Relaxed crystal structures

EuBi(BO3)2 (R-3), relaxed in r2SCAN+rVV10:
{"group": "R-3", "cell": {"a": 5.073, "c": 17.131}, "sites": [["Eu", "3a", 0, 0, 0], ["Bi", "3b", 0, 0, 0.5], ["B", "6c", 0, 0, 0.249], ["O", "18f", 0.2752, 0.0073, 0.2497]]}

Eu3BiO6 (R3), relaxed in r2SCAN+rVV10:
{"group": "R3", "cell": {"a": 6.003, "c": 14.989}, "sites": [["Eu", "3a", 0, 0, 0.145], ["Bi", "3a", 0, 0, 0.3654], ["Eu", "3a", 0, 0, 0.6464], ["Eu", "3a", 0, 0, 0.867], ["O", "9b", 0.2863, 0.0034, 0.2592], ["O", "9b", 0.7114, -0.0156, 0.7568]]}

NaEu2BiO6 (R3), relaxed in r2SCAN+rVV10:
{"group": "R3", "cell": {"a": 5.856, "c": 14.642}, "sites": [["Eu", "3a", 0, 0, 0.143], ["Bi", "3a", 0, 0, 0.3616], ["Na", "3a", 0, 0, 0.638], ["Eu", "3a", 0, 0, 0.8666], ["O", "9b", 0.2903, 0.0356, 0.2663], ["O", "9b", 0.7096, 0.0473, 0.7667]]}

EuBiThO5 (P4/nmm), relaxed in r2SCAN+rVV10:
{"group": "P4/nmm", "origin": 1, "cell": {"a": 3.925, "c": 16.007}, "sites": [["Th", "2c", 0, 0.5, 0.0878], ["Eu", "2c", 0, 0.5, 0.7495], ["Bi", "2c", 0, 0.5, 0.4132], ["O", "2a", 0, 0, 0], ["O", "4f", 0, 0, 0.1751], ["O", "4f", 0, 0, 0.3541]]}

Ba2EuBiO6 (R-3), relaxed in r2SCAN+rVV10:
{"group": "R-3", "cell": {"a": 6.14, "c": 14.776}, "sites": [["Ba", "6c", 0, 0, 0.2512], ["Eu", "3a", 0, 0, 0], ["Bi", "3b", 0, 0, 0.5], ["O", "18f", 0.1204, 0.3485, 0.0855]]}

Eu2BiO4Cl (P4mm), relaxed in r2SCAN+rVV10:
{"group": "P4mm", "cell": {"a": 3.878, "c": 8.929}, "sites": [["Eu", "1a", 0, 0, 0], ["Bi", "1b", 0.5, 0.5, 0.2871], ["Eu", "1b", 0.5, 0.5, 0.7283], ["O", "2c", 0.5, 0, 0.1709], ["O", "2c", 0.5, 0, 0.8533], ["Cl", "1a", 0, 0, 0.5375]]}
